Relaxed structures from a DFT study of N on O's site next to Si on Ga's site in Ga2O3 (C2/m)

They can include metastable forms and reference structures, such as a clean host or a free molecule. Learned potentials proposed many of the starting structures, and made any amorphous part.

A periodic cell (Ga67NO101Si, charge +1, net moment 1 μB), relaxed in HSE06:
170
Lattice="-3.3664 -4.563 -11.2802 -1.3865 -12.168 5.6401 -10.8923 6.084 -5.6401" pbc="T T T"
Ga -13.585 1.52 -15.267
O -13.095 -4.562 -13.486
O -13.096 -1.517 -13.493
O -13.122 1.514 -13.495
Ga -10.235 0.008 -12.951
Ga -10.204 -3.032 -12.942
O -9.219 -4.555 -12.651
O -9.233 -1.494 -12.648
Ga -13.433 -6.077 -12.327
Ga -13.434 -3.04 -12.332
Ga -13.447 -0.004 -12.334
O -11.546 -6.09 -11.639
O -5.423 -4.559 -11.643
O -11.548 -3.039 -11.643
O -11.553 0.006 -11.642
O -13.588 -7.63 -10.881
O -7.47 -6.09 -10.918
O -13.597 -4.567 -10.918
O -7.474 -3.034 -10.916
O -13.597 -1.513 -10.919
Ga -11.704 -10.67 -10.247
Ga -11.711 -7.584 -10.235
Ga -5.579 -6.085 -10.239
Ga -11.711 -4.56 -10.232
Ga -5.591 -3.039 -10.231
Ga -11.713 -1.536 -10.227
Ga -11.701 1.481 -10.227
O -3.662 -6.087 -9.931
O -9.8 -4.571 -9.907
O -9.8 -1.526 -9.907
O -9.792 1.511 -9.947
O -9.818 -7.615 -9.835
Ga -8.795 -9.134 -9.621
Ga -8.806 -6.086 -9.616
Ga -8.814 -3.048 -9.614
Ga -8.809 -0.009 -9.618
O -12.048 -12.167 -9.085
O -5.907 -7.605 -9.081
O -12.059 -6.085 -9.075
O -5.921 -4.566 -9.076
O -12.051 -3.049 -9.068
O -5.923 -1.513 -9.08
O -12.051 -0.012 -9.069
O -11.979 3.051 -9.136
O -12.007 -9.137 -8.906
O -8.414 -12.141 -7.838
O -8.33 -9.143 -7.847
O -8.368 -6.098 -7.836
O -8.363 -3.054 -7.837
O -8.357 -0.005 -7.846
Ga -5.455 -13.682 -7.292
Ga -5.432 -10.646 -7.3
Si -11.614 -9.18 -7.316
Ga -5.447 -7.606 -7.305
Ga -11.621 -6.105 -7.298
Ga -5.464 -4.565 -7.3
Ga -11.591 -3.056 -7.291
Ga -5.464 -1.52 -7.303
Ga -11.59 -0.01 -7.291
Ga -11.59 3.043 -7.322
O -10.713 -10.533 -7.058
O -4.452 -12.171 -7.002
O -4.452 -9.122 -7.013
N -10.662 -7.741 -7.016
O -4.465 -6.081 -7.011
O -10.619 -4.59 -7.002
O -4.476 -3.042 -7.015
O -10.606 -1.532 -7.003
O -10.607 1.52 -7.031
O -10.601 4.568 -7.04
Ga -8.701 -13.68 -6.685
Ga -8.657 -10.633 -6.674
Ga -8.665 -7.622 -6.676
Ga -8.7 -4.573 -6.676
Ga -2.564 -3.045 -6.716
Ga -8.693 -1.528 -6.681
Ga -8.692 1.516 -6.693
O -12.828 -9.157 -6.198
O -6.811 -13.675 -6.008
O -6.779 -10.651 -6.004
O -6.79 -7.612 -6.004
O -12.952 -6.082 -5.991
O -6.802 -4.57 -5.995
O -6.804 -1.524 -6.003
O -6.801 1.523 -6.012
O -8.867 -12.141 -5.292
O -8.837 -9.151 -5.276
O -8.846 -6.092 -5.271
O -2.675 -4.528 -5.284
O -8.854 -3.051 -5.266
O -2.674 -1.56 -5.281
O -8.851 0.001 -5.279
O -8.851 3.048 -5.287
Ga -6.957 -12.164 -4.597
Ga -6.94 -9.128 -4.586
Ga -13.096 -7.551 -4.579
Ga -6.949 -6.079 -4.588
Ga -6.962 -3.047 -4.588
Ga -6.958 -0.006 -4.597
Ga -6.959 3.03 -4.604
O -11.157 -7.597 -4.389
O -5.062 -15.208 -4.271
O -5.044 -12.164 -4.271
O -5.032 -9.124 -4.269
O -5.03 -6.077 -4.275
O -11.187 -4.559 -4.254
O -5.041 -3.044 -4.274
O -11.182 -1.522 -4.257
O -5.037 -0.007 -4.28
O -11.18 1.52 -4.277
Ga -4.074 -13.688 -3.98
Ga -4.048 -10.647 -3.98
Ga -10.199 -9.133 -3.996
Ga -4.048 -7.602 -3.979
Ga -10.187 -6.072 -3.975
Ga -4.043 -4.557 -3.99
Ga -10.193 -3.04 -3.963
Ga -4.049 -1.527 -3.992
Ga -10.192 0 -3.981
Ga -10.197 3.042 -3.988
O -7.291 -10.647 -3.435
O -7.288 -7.604 -3.438
O -7.296 -4.565 -3.416
O -7.293 -1.524 -3.434
O -7.29 1.52 -3.439
O -3.613 -13.686 -2.207
O -3.594 -10.647 -2.203
O -9.758 -9.124 -2.223
O -3.599 -7.602 -2.202
O -9.747 -6.083 -2.195
O -3.59 -4.558 -2.212
O -9.729 -3.05 -2.183
O -3.596 -1.52 -2.214
O -3.614 1.532 -2.204
Ga -6.835 -10.649 -1.66
Ga -6.83 -7.606 -1.664
Ga -6.835 -1.515 -1.661
Ga -6.841 -4.561 -1.639
O -5.852 -12.174 -1.366
O -5.848 -9.127 -1.37
O -5.852 -6.081 -1.359
O -11.994 -4.556 -1.354
O -5.858 -3.039 -1.339
Ga -3.943 -12.162 -1.051
Ga -10.076 -7.613 -1.05
Ga -3.933 -3.039 -1.052
Ga -3.941 0.004 -1.053
Ga -3.935 -9.123 -1.045
Ga -3.932 -6.081 -1.05
Ga -10.086 -4.562 -1.025
O -2.047 -9.126 -0.356
O -8.186 -7.604 -0.373
O -2.045 -6.083 -0.36
O -2.041 -3.039 -0.384
O -8.176 -4.563 -0.298
O -4.1 -10.65 0.367
O -4.099 -7.601 0.368
O -10.226 -6.066 0.389
O -4.096 -4.56 0.361
Ga -2.201 -4.563 1.043
Ga -2.211 -10.624 1.053
Ga -2.206 -7.599 1.052
O -6.435 -9.125 1.365
O -6.442 -6.078 1.38
Ga -5.449 -10.647 1.658
Ga -5.45 -7.604 1.652
O -2.539 -12.15 2.218
O -2.554 -9.114 2.215
O -2.54 -6.081 2.209
Ga -2.09 -12.159 3.997

A periodic cell (Ga67NO101Si), relaxed in HSE06:
170
Lattice="-3.3664 -4.563 -11.2802 -1.3865 -12.168 5.6401 -10.8923 6.084 -5.6401" pbc="T T T"
Ga -13.57 1.522 -15.259
O -13.094 -4.569 -13.462
O -13.103 -1.519 -13.481
O -13.113 1.521 -13.486
Ga -10.202 -3.028 -12.939
Ga -10.203 0.029 -12.936
O -9.229 -4.558 -12.637
O -9.222 -1.501 -12.647
Ga -13.455 -6.082 -12.298
Ga -13.433 -3.036 -12.322
Ga -13.438 0.006 -12.324
O -5.415 -4.565 -11.656
O -11.545 -6.079 -11.572
O -11.548 -3.04 -11.638
O -11.547 0.003 -11.641
O -13.593 -7.58 -10.883
O -7.465 -6.088 -10.919
O -13.592 -4.581 -10.885
O -7.471 -3.044 -10.916
O -13.599 -1.527 -10.91
Ga -11.713 -10.646 -10.235
Ga -11.711 -7.606 -10.216
Ga -5.57 -6.089 -10.247
Ga -11.709 -4.554 -10.215
Ga -5.584 -3.047 -10.243
Ga -11.707 -1.511 -10.235
Ga -11.707 1.537 -10.23
O -9.806 -7.595 -9.901
O -3.659 -6.087 -9.909
O -9.805 -4.571 -9.898
O -9.795 -1.525 -9.909
O -9.787 1.516 -9.908
Ga -8.816 -9.12 -9.633
Ga -8.802 -6.083 -9.622
Ga -8.814 -3.048 -9.624
Ga -8.808 -0.005 -9.615
O -12.045 -12.159 -9.072
O -12.034 -9.113 -9.073
O -5.905 -7.613 -9.08
O -5.918 -4.571 -9.082
O -12.032 -3.046 -9.073
O -5.915 -1.524 -9.076
O -12.037 0.001 -9.071
O -12.022 3.067 -9.1
O -11.998 -6.079 -8.889
O -8.365 -12.152 -7.85
O -8.409 -9.091 -7.843
O -8.341 -6.081 -7.847
O -8.407 -3.074 -7.834
O -8.36 -0.016 -7.838
Ga -5.454 -10.653 -7.305
Ga -11.606 -9.079 -7.3
Ga -5.44 -7.613 -7.306
Si -11.622 -6.08 -7.264
Ga -5.452 -4.572 -7.309
Ga -11.604 -3.078 -7.299
Ga -5.434 -1.514 -7.298
Ga -11.583 -0.016 -7.294
Ga -11.587 3.043 -7.323
O -10.686 -7.448 -7.056
O -10.687 -4.711 -7.053
O -4.47 -12.176 -7.011
O -10.612 -10.601 -7.012
O -4.455 -9.138 -7.01
O -4.461 -6.09 -7.011
O -4.475 -3.052 -7.013
O -10.609 -1.558 -7.005
O -10.603 1.515 -7.009
O -10.599 4.563 -7.004
Ga -8.692 -13.682 -6.698
Ga -8.698 -10.632 -6.692
Ga -8.675 -7.58 -6.68
Ga -8.676 -4.583 -6.673
Ga -2.561 -3.037 -6.682
Ga -8.693 -1.532 -6.677
Ga -8.686 1.513 -6.679
N -12.868 -6.081 -6.093
O -6.806 -13.688 -6.021
O -6.812 -10.632 -6.018
O -12.933 -9.146 -6.017
O -6.792 -7.601 -6.013
O -6.792 -4.568 -6.005
O -6.798 -1.532 -6.005
O -6.793 1.511 -6.004
O -8.856 -12.16 -5.279
O -8.865 -9.099 -5.293
O -8.848 -6.082 -5.29
O -2.709 -4.57 -5.274
O -8.859 -3.062 -5.282
O -2.72 -1.548 -5.291
O -8.848 -0.008 -5.268
O -8.846 3.041 -5.27
Ga -13.065 -7.553 -4.676
Ga -6.975 -12.169 -4.599
Ga -6.967 -9.12 -4.602
Ga -6.946 -6.079 -4.595
Ga -6.953 -3.038 -4.592
Ga -6.952 0 -4.589
Ga -6.957 3.043 -4.591
O -5.062 -15.221 -4.292
O -5.064 -12.164 -4.295
O -5.057 -9.11 -4.295
O -11.148 -7.612 -4.266
O -5.041 -6.08 -4.271
O -11.145 -4.55 -4.259
O -5.048 -3.041 -4.262
O -11.173 -1.516 -4.255
O -5.043 -0.002 -4.266
O -11.177 1.518 -4.259
Ga -4.093 -13.694 -3.996
Ga -4.09 -10.637 -3.995
Ga -10.188 -9.133 -3.965
Ga -4.057 -7.602 -3.978
Ga -10.188 -6.083 -3.973
Ga -4.053 -4.559 -3.981
Ga -10.182 -3.031 -3.953
Ga -4.042 -1.521 -3.993
Ga -10.186 0.002 -3.962
Ga -10.194 3.043 -3.978
O -7.302 -10.642 -3.441
O -7.307 -7.597 -3.445
O -7.303 -4.561 -3.438
O -7.307 -1.522 -3.422
O -7.298 1.523 -3.432
O -3.632 -13.72 -2.238
O -3.631 -10.61 -2.237
O -9.728 -9.136 -2.193
O -3.606 -7.601 -2.205
O -9.726 -6.085 -2.198
O -3.604 -4.562 -2.204
O -9.719 -3.029 -2.176
O -3.611 -1.522 -2.208
O -3.618 1.526 -2.21
Ga -6.826 -10.655 -1.661
Ga -6.853 -7.6 -1.666
Ga -6.845 -4.56 -1.661
Ga -6.849 -1.516 -1.64
O -5.824 -12.167 -1.381
O -5.867 -9.116 -1.378
O -5.859 -6.081 -1.376
O -11.982 -4.562 -1.366
O -5.863 -3.038 -1.359
Ga -3.854 -12.165 -1.085
Ga -3.936 -3.041 -1.051
Ga -3.937 0.001 -1.06
Ga -3.952 -9.126 -1.042
Ga -10.077 -7.608 -1.043
Ga -3.938 -6.086 -1.046
Ga -10.073 -4.567 -1.041
O -2.04 -9.1 -0.377
O -8.189 -7.601 -0.361
O -2.041 -6.083 -0.362
O -8.187 -4.558 -0.358
O -2.04 -3.044 -0.374
O -4.109 -10.617 0.346
O -4.101 -7.596 0.361
O -10.237 -6.074 0.372
O -4.1 -4.559 0.363
Ga -2.172 -10.695 0.963
Ga -2.201 -7.619 1.045
Ga -2.199 -4.569 1.037
O -6.435 -9.124 1.372
O -6.433 -6.079 1.365
Ga -5.433 -10.645 1.643
Ga -5.446 -7.603 1.651
O -2.544 -12.165 2.198
O -2.524 -9.15 2.176
O -2.547 -6.087 2.202
Ga -2.084 -12.168 3.964
Ga -2.093 -9.138 3.953

A periodic cell (Ga67NO101Si, charge +1, net moment 1 μB), relaxed in DD-r2SCAN (26.5% exact exchange):
170
Lattice="-3.3153 -4.5262 -11.2031 -1.3831 -12.0698 5.6015 -10.7797 6.0349 -5.6015" pbc="T T T"
Ga -13.426 1.507 -15.161
O -12.94 -4.527 -13.393
O -12.941 -1.506 -13.4
O -12.965 1.501 -13.403
Ga -10.09 -3.011 -12.853
Ga -10.118 0.003 -12.861
O -9.107 -4.521 -12.567
O -9.12 -1.487 -12.563
Ga -13.284 -6.03 -12.241
Ga -13.284 -3.017 -12.246
Ga -13.296 -0.005 -12.248
O -11.414 -6.043 -11.555
O -5.349 -4.524 -11.559
O -11.416 -3.017 -11.559
O -11.42 0.004 -11.559
O -13.444 -7.569 -10.809
O -7.384 -6.042 -10.847
O -13.452 -4.531 -10.846
O -7.387 -3.011 -10.845
O -13.452 -1.502 -10.847
Ga -11.577 -10.584 -10.175
Ga -11.584 -7.525 -10.165
Ga -5.511 -6.037 -10.169
Ga -11.584 -4.524 -10.163
Ga -5.522 -3.016 -10.161
Ga -11.586 -1.524 -10.157
Ga -11.574 1.47 -10.158
O -3.613 -6.04 -9.859
O -9.684 1.499 -9.874
O -9.71 -7.554 -9.763
O -9.692 -4.534 -9.836
O -9.692 -1.514 -9.836
Ga -8.689 -9.06 -9.554
Ga -8.701 -6.037 -9.55
Ga -8.709 -3.024 -9.547
Ga -8.704 -0.01 -9.55
O -11.859 3.025 -9.07
O -11.925 -12.07 -9.02
O -5.844 -7.546 -9.018
O -11.938 -6.036 -9.014
O -5.857 -4.531 -9.013
O -11.929 -3.025 -9.006
O -5.86 -1.502 -9.017
O -11.929 -0.011 -9.006
O -11.886 -9.066 -8.847
O -8.313 -12.045 -7.785
O -8.231 -9.07 -7.792
O -8.265 -6.049 -7.783
O -8.261 -3.03 -7.783
O -8.256 -0.005 -7.791
Si -11.495 -9.109 -7.266
Ga -5.386 -7.546 -7.255
Ga -5.406 -4.529 -7.25
Ga -5.406 -1.509 -7.254
Ga -11.473 3.017 -7.272
Ga -5.395 -13.573 -7.242
Ga -5.375 -10.561 -7.249
Ga -11.506 -6.05 -7.249
Ga -11.474 -3.03 -7.242
Ga -11.473 -0.009 -7.241
O -4.396 -12.074 -6.955
O -10.595 -10.452 -7.009
O -4.396 -9.05 -6.967
N -10.548 -7.676 -6.975
O -4.408 -6.032 -6.965
O -10.504 -4.551 -6.957
O -4.42 -3.019 -6.97
O -10.491 -1.519 -6.958
O -10.492 1.508 -6.984
O -10.487 4.53 -6.992
Ga -2.527 -3.021 -6.668
Ga -8.605 -13.573 -6.639
Ga -8.568 -10.549 -6.628
Ga -8.566 -7.559 -6.63
Ga -8.604 -4.536 -6.63
Ga -8.597 -1.516 -6.634
Ga -8.596 1.503 -6.644
O -12.694 -9.084 -6.146
O -6.734 -13.566 -5.963
O -6.704 -10.566 -5.958
O -6.711 -7.551 -5.958
O -6.725 -4.534 -5.951
O -6.726 -1.514 -5.958
O -6.724 1.509 -5.965
O -12.816 -6.033 -5.946
O -8.778 -12.044 -5.259
O -2.643 -4.493 -5.251
O -8.761 3.022 -5.252
O -8.748 -9.077 -5.243
O -8.756 -6.045 -5.238
O -8.763 -3.027 -5.233
O -2.641 -1.548 -5.248
O -8.76 0 -5.245
Ga -6.886 -12.066 -4.566
Ga -6.869 -9.056 -4.554
Ga -6.877 -6.032 -4.556
Ga -6.889 -3.024 -4.557
Ga -6.886 -0.007 -4.565
Ga -6.887 3.005 -4.572
Ga -12.964 -7.493 -4.548
O -11.047 -7.538 -4.348
O -5.009 -15.086 -4.239
O -4.992 -12.066 -4.239
O -4.979 -9.053 -4.236
O -4.978 -6.03 -4.242
O -11.076 -4.524 -4.222
O -4.988 -3.021 -4.242
O -11.072 -1.512 -4.225
O -4.984 -0.009 -4.248
O -11.069 1.506 -4.244
Ga -4.025 -13.578 -3.951
Ga -3.998 -10.563 -3.951
Ga -10.089 -9.06 -3.964
Ga -3.998 -7.542 -3.951
Ga -3.993 -4.522 -3.962
Ga -3.998 -1.516 -3.965
Ga -10.084 -0.002 -3.952
Ga -10.089 3.016 -3.959
Ga -10.079 -6.025 -3.946
Ga -10.084 -3.017 -3.935
O -7.225 -10.563 -3.41
O -7.222 -7.545 -3.413
O -7.229 -4.529 -3.393
O -7.227 -1.513 -3.41
O -7.222 1.506 -3.414
O -3.566 -13.577 -2.192
O -3.548 -10.563 -2.187
O -9.651 -9.051 -2.204
O -3.552 -7.542 -2.187
O -9.641 -6.034 -2.179
O -3.544 -4.522 -2.197
O -9.626 -3.027 -2.169
O -3.55 -1.51 -2.199
O -3.567 1.517 -2.189
Ga -6.768 -7.546 -1.652
Ga -6.772 -10.565 -1.648
Ga -6.78 -4.526 -1.628
Ga -6.773 -1.506 -1.65
O -5.792 -12.077 -1.359
O -5.788 -9.056 -1.363
O -5.793 -6.033 -1.352
O -11.876 -4.521 -1.346
O -5.798 -3.017 -1.333
Ga -3.902 -12.066 -1.042
Ga -3.894 -9.051 -1.037
Ga -9.977 -7.552 -1.04
Ga -3.892 -6.033 -1.042
Ga -9.986 -4.527 -1.018
Ga -3.893 -3.017 -1.044
Ga -3.9 0.002 -1.045
O -8.105 -7.543 -0.364
O -2.023 -6.035 -0.354
O -2.019 -3.016 -0.376
O -2.024 -9.053 -0.349
O -8.096 -4.528 -0.293
O -4.064 -10.566 0.361
O -4.063 -7.54 0.362
O -10.132 -6.019 0.384
O -4.06 -4.524 0.355
Ga -2.193 -10.54 1.047
Ga -2.188 -7.539 1.044
Ga -2.183 -4.528 1.036
O -6.378 -9.053 1.359
O -6.384 -6.03 1.375
Ga -5.395 -10.562 1.648
Ga -5.395 -7.544 1.641
O -2.527 -12.054 2.203
O -2.542 -9.042 2.201
O -2.528 -6.033 2.195
Ga -2.082 -12.062 3.969

A periodic cell (Ga67NO101Si), relaxed in DD-r2SCAN (26.5% exact exchange):
170
Lattice="-3.3153 -4.5262 -11.2031 -1.3831 -12.0698 5.6015 -10.7797 6.0349 -5.6015" pbc="T T T"
Ga -13.409 1.509 -15.154
O -12.937 -4.533 -13.37
O -12.946 -1.508 -13.389
O -12.955 1.507 -13.394
Ga -10.087 -3.005 -12.85
Ga -10.088 0.027 -12.847
O -9.116 -4.522 -12.554
O -9.109 -1.49 -12.563
Ga -13.302 -6.033 -12.214
Ga -13.281 -3.013 -12.236
Ga -13.287 0.005 -12.239
O -5.34 -4.529 -11.572
O -11.415 -3.016 -11.554
O -11.414 0.002 -11.557
O -11.412 -6.031 -11.491
O -13.446 -7.52 -10.811
O -7.376 -6.039 -10.848
O -13.445 -4.544 -10.813
O -7.382 -3.019 -10.846
O -13.453 -1.515 -10.839
Ga -11.584 -10.561 -10.164
Ga -5.5 -6.041 -10.177
Ga -5.514 -3.023 -10.174
Ga -11.579 -1.5 -10.164
Ga -11.579 1.524 -10.16
Ga -11.582 -7.545 -10.145
Ga -11.579 -4.518 -10.145
O -9.695 -7.535 -9.83
O -3.608 -6.038 -9.838
O -9.693 -4.534 -9.828
O -9.685 -1.512 -9.838
O -9.678 1.504 -9.837
Ga -8.709 -9.048 -9.567
Ga -8.695 -6.035 -9.556
Ga -8.707 -3.023 -9.558
Ga -8.702 -0.005 -9.549
O -11.922 -12.062 -9.009
O -11.909 -9.04 -9.009
O -5.841 -7.552 -9.017
O -5.854 -4.535 -9.019
O -11.907 -3.022 -9.009
O -5.85 -1.513 -9.013
O -11.914 0.001 -9.008
O -11.901 3.042 -9.037
O -11.869 -6.031 -8.831
O -8.262 -12.056 -7.796
O -8.305 -9.02 -7.791
O -8.24 -6.032 -7.794
O -8.303 -3.047 -7.782
O -8.257 -0.015 -7.785
Ga -5.393 -10.568 -7.255
Ga -5.38 -7.553 -7.256
Ga -5.392 -4.535 -7.259
Ga -11.468 3.019 -7.272
Ga -11.483 -9.008 -7.249
Si -11.496 -6.031 -7.214
Ga -11.481 -3.052 -7.248
Ga -5.373 -1.503 -7.248
Ga -11.464 -0.015 -7.244
O -4.411 -12.078 -6.965
O -10.495 -10.519 -6.966
O -4.397 -9.064 -6.963
O -10.563 -7.392 -7.01
O -4.404 -6.041 -6.965
O -10.563 -4.67 -7.007
O -4.417 -3.029 -6.967
O -10.491 -1.543 -6.959
O -10.486 1.503 -6.963
O -10.483 4.527 -6.958
Ga -8.595 -13.573 -6.651
Ga -8.601 -10.549 -6.646
Ga -8.581 -7.521 -6.635
Ga -8.582 -4.545 -6.628
Ga -2.52 -3.014 -6.637
Ga -8.595 -1.519 -6.632
Ga -8.589 1.501 -6.632
N -12.729 -6.032 -6.05
O -6.727 -13.578 -5.975
O -6.733 -10.547 -5.973
O -12.795 -9.074 -5.972
O -6.715 -7.54 -5.969
O -6.715 -4.531 -5.96
O -6.719 -1.519 -5.961
O -6.714 1.498 -5.959
O -8.774 -9.026 -5.26
O -8.758 -6.033 -5.256
O -2.686 -1.536 -5.259
O -8.764 -12.063 -5.247
O -2.675 -4.534 -5.241
O -8.768 -3.037 -5.25
O -8.756 -0.008 -5.236
O -8.754 3.016 -5.237
Ga -6.902 -12.071 -4.568
Ga -6.894 -9.046 -4.57
Ga -12.934 -7.494 -4.641
Ga -6.875 -6.031 -4.564
Ga -6.88 -3.015 -4.562
Ga -6.879 -0.001 -4.558
Ga -6.883 3.018 -4.56
O -5.008 -15.099 -4.26
O -5.011 -12.066 -4.264
O -5.004 -9.036 -4.263
O -11.037 -7.551 -4.232
O -4.988 -6.031 -4.239
O -11.034 -4.512 -4.225
O -4.993 -3.017 -4.231
O -11.06 -1.504 -4.223
O -4.988 -0.003 -4.234
O -11.065 1.505 -4.227
Ga -4.043 -13.584 -3.97
Ga -4.04 -10.551 -3.968
Ga -4.006 -7.541 -3.951
Ga -4.002 -4.522 -3.954
Ga -3.99 -1.51 -3.964
Ga -10.078 -9.06 -3.937
Ga -10.079 -6.033 -3.944
Ga -10.071 -3.006 -3.924
Ga -10.076 0.002 -3.934
Ga -10.085 3.018 -3.95
O -7.234 -10.556 -3.416
O -7.24 -7.536 -3.42
O -7.235 -4.524 -3.414
O -7.239 -1.511 -3.399
O -7.23 1.51 -3.408
O -3.586 -13.611 -2.224
O -3.585 -10.524 -2.223
O -9.622 -9.061 -2.178
O -3.559 -7.539 -2.191
O -9.621 -6.035 -2.182
O -3.556 -4.526 -2.19
O -9.613 -3.005 -2.161
O -3.563 -1.511 -2.193
O -3.569 1.512 -2.195
Ga -6.788 -7.538 -1.655
Ga -6.781 -4.524 -1.65
Ga -6.761 -10.568 -1.649
Ga -6.786 -1.505 -1.63
O -5.763 -12.069 -1.374
O -5.805 -9.042 -1.371
O -5.797 -6.032 -1.369
O -11.863 -4.525 -1.358
O -5.801 -3.014 -1.353
Ga -3.815 -12.068 -1.077
Ga -3.895 0 -1.052
Ga -3.908 -9.052 -1.035
Ga -9.976 -7.546 -1.034
Ga -3.896 -6.036 -1.039
Ga -9.972 -4.53 -1.032
Ga -3.895 -3.017 -1.044
O -2.015 -9.026 -0.37
O -8.107 -7.54 -0.354
O -2.016 -6.034 -0.356
O -8.104 -4.521 -0.35
O -2.015 -3.02 -0.368
O -4.071 -10.532 0.341
O -4.063 -7.535 0.354
O -10.141 -6.025 0.367
O -4.062 -4.523 0.356
Ga -2.153 -10.607 0.959
Ga -2.182 -7.557 1.037
Ga -2.18 -4.532 1.03
O -6.377 -9.052 1.366
O -6.374 -6.032 1.359
Ga -5.377 -10.561 1.633
Ga -5.39 -7.543 1.64
O -2.53 -12.067 2.184
O -2.511 -9.075 2.163
O -2.533 -6.038 2.188
Ga -2.074 -12.07 3.937
Ga -2.083 -9.064 3.927

A periodic cell (Ga67NO101Si, charge +1, net moment 1 μB), relaxed in r2SCAN:
170
Lattice="-3.3555 -4.5596 -11.2827 -1.3864 -12.1589 5.6413 -10.8701 6.0794 -5.6413" pbc="T T T"
Ga -13.551 1.517 -15.267
O -13.048 -4.56 -13.488
O -13.049 -1.517 -13.495
O -13.075 1.512 -13.499
Ga -10.212 0.005 -12.954
Ga -10.186 -3.032 -12.947
O -9.195 -4.554 -12.658
O -9.207 -1.496 -12.655
Ga -13.402 -6.075 -12.328
Ga -13.404 -3.039 -12.334
Ga -13.416 -0.005 -12.336
O -11.517 -6.087 -11.633
O -5.404 -4.558 -11.64
O -11.519 -3.039 -11.638
O -11.522 0.004 -11.639
O -13.563 -7.625 -10.888
O -7.456 -6.087 -10.927
O -13.571 -4.564 -10.925
O -7.459 -3.034 -10.925
O -13.571 -1.513 -10.927
Ga -11.679 -10.661 -10.245
Ga -11.688 -7.58 -10.232
Ga -5.566 -6.082 -10.24
Ga -11.687 -4.558 -10.232
Ga -5.578 -3.038 -10.233
Ga -11.688 -1.535 -10.228
Ga -11.675 1.481 -10.23
O -3.654 -6.085 -9.93
O -9.779 -4.568 -9.904
O -9.78 -1.526 -9.904
O -9.771 1.51 -9.943
O -9.798 -7.61 -9.823
Ga -8.768 -9.128 -9.619
Ga -8.779 -6.081 -9.614
Ga -8.788 -3.047 -9.612
Ga -8.783 -0.011 -9.615
O -12.037 -12.158 -9.085
O -5.91 -7.601 -9.083
O -12.051 -6.081 -9.075
O -5.923 -4.564 -9.078
O -12.042 -3.047 -9.07
O -5.927 -1.513 -9.082
O -12.042 -0.011 -9.071
O -11.969 3.048 -9.137
O -11.993 -9.131 -8.906
O -8.378 -12.135 -7.84
O -8.293 -9.138 -7.847
O -8.328 -6.093 -7.837
O -8.325 -3.052 -7.838
O -8.321 -0.005 -7.846
Ga -5.447 -13.674 -7.296
Ga -5.426 -10.64 -7.303
Si -11.587 -9.17 -7.315
Ga -5.44 -7.602 -7.308
Ga -11.594 -6.104 -7.3
Ga -5.457 -4.563 -7.304
Ga -11.571 -3.055 -7.296
Ga -5.457 -1.52 -7.308
Ga -11.571 -0.011 -7.295
Ga -11.571 3.039 -7.326
O -10.685 -10.527 -7.06
O -4.439 -12.164 -7.007
O -4.44 -9.116 -7.019
N -10.636 -7.735 -7.02
O -4.452 -6.078 -7.017
O -10.593 -4.586 -7.008
O -4.463 -3.041 -7.021
O -10.582 -1.531 -7.01
O -10.582 1.518 -7.037
O -10.576 4.564 -7.049
Ga -8.68 -13.673 -6.688
Ga -8.642 -10.627 -6.676
Ga -8.651 -7.616 -6.679
Ga -8.679 -4.569 -6.678
Ga -2.555 -3.043 -6.719
Ga -8.673 -1.528 -6.682
Ga -8.672 1.514 -6.692
O -12.8 -9.15 -6.188
O -6.793 -13.667 -6.003
O -6.763 -10.645 -5.999
O -6.774 -7.606 -5.998
O -12.921 -6.078 -5.988
O -6.783 -4.566 -5.99
O -6.785 -1.524 -5.997
O -6.783 1.52 -6.006
O -8.853 -12.134 -5.298
O -8.821 -9.146 -5.281
O -8.831 -6.087 -5.277
O -2.671 -4.526 -5.291
O -8.838 -3.049 -5.272
O -2.67 -1.559 -5.289
O -8.836 0 -5.285
O -8.836 3.045 -5.292
Ga -6.945 -12.155 -4.597
Ga -6.928 -9.123 -4.587
Ga -13.071 -7.55 -4.584
Ga -6.936 -6.077 -4.588
Ga -6.948 -3.046 -4.588
Ga -6.944 -0.007 -4.596
Ga -6.945 3.028 -4.603
O -11.134 -7.594 -4.389
O -5.054 -15.198 -4.267
O -5.037 -12.155 -4.267
O -5.024 -9.119 -4.265
O -5.022 -6.074 -4.271
O -5.032 -3.043 -4.269
O -11.162 -1.523 -4.252
O -5.028 -0.009 -4.276
O -11.159 1.517 -4.272
O -11.166 -4.557 -4.25
Ga -4.063 -13.678 -3.978
Ga -4.035 -10.64 -3.977
Ga -10.171 -9.128 -3.99
Ga -4.035 -7.598 -3.977
Ga -10.16 -6.068 -3.972
Ga -4.029 -4.555 -3.988
Ga -10.167 -3.039 -3.961
Ga -4.034 -1.527 -3.99
Ga -10.167 -0.002 -3.977
Ga -10.172 3.038 -3.984
O -7.294 -10.64 -3.435
O -7.292 -7.6 -3.438
O -7.298 -4.563 -3.417
O -7.296 -1.524 -3.434
O -7.292 1.517 -3.439
O -3.589 -13.678 -2.208
O -3.57 -10.64 -2.203
O -9.721 -9.117 -2.219
O -3.574 -7.598 -2.202
O -9.71 -6.079 -2.194
O -3.565 -4.556 -2.212
O -9.693 -3.049 -2.183
O -3.571 -1.521 -2.214
O -3.588 1.528 -2.205
Ga -6.826 -10.642 -1.662
Ga -6.822 -7.602 -1.666
Ga -6.828 -1.516 -1.663
Ga -6.834 -4.559 -1.641
O -5.839 -12.166 -1.371
O -5.835 -9.122 -1.374
O -5.839 -6.078 -1.364
O -11.97 -4.555 -1.358
O -5.846 -3.039 -1.34
Ga -3.933 -12.155 -1.052
Ga -3.924 -6.078 -1.051
Ga -3.925 -3.039 -1.053
Ga -3.932 0.002 -1.053
Ga -3.926 -9.118 -1.046
Ga -10.055 -7.607 -1.047
Ga -10.065 -4.56 -1.025
O -8.167 -7.599 -0.365
O -2.038 -6.08 -0.354
O -2.034 -3.039 -0.377
O -2.039 -9.12 -0.349
O -8.158 -4.561 -0.291
O -4.095 -10.644 0.361
O -4.095 -7.596 0.361
O -10.21 -6.063 0.385
O -4.092 -4.557 0.355
Ga -2.198 -4.562 1.044
Ga -2.208 -10.619 1.054
Ga -2.203 -7.595 1.053
O -6.425 -9.12 1.371
O -6.431 -6.074 1.387
Ga -5.434 -10.641 1.661
Ga -5.435 -7.6 1.654
O -2.551 -12.145 2.217
O -2.568 -9.11 2.216
O -2.554 -6.078 2.21
Ga -2.093 -12.151 3.994
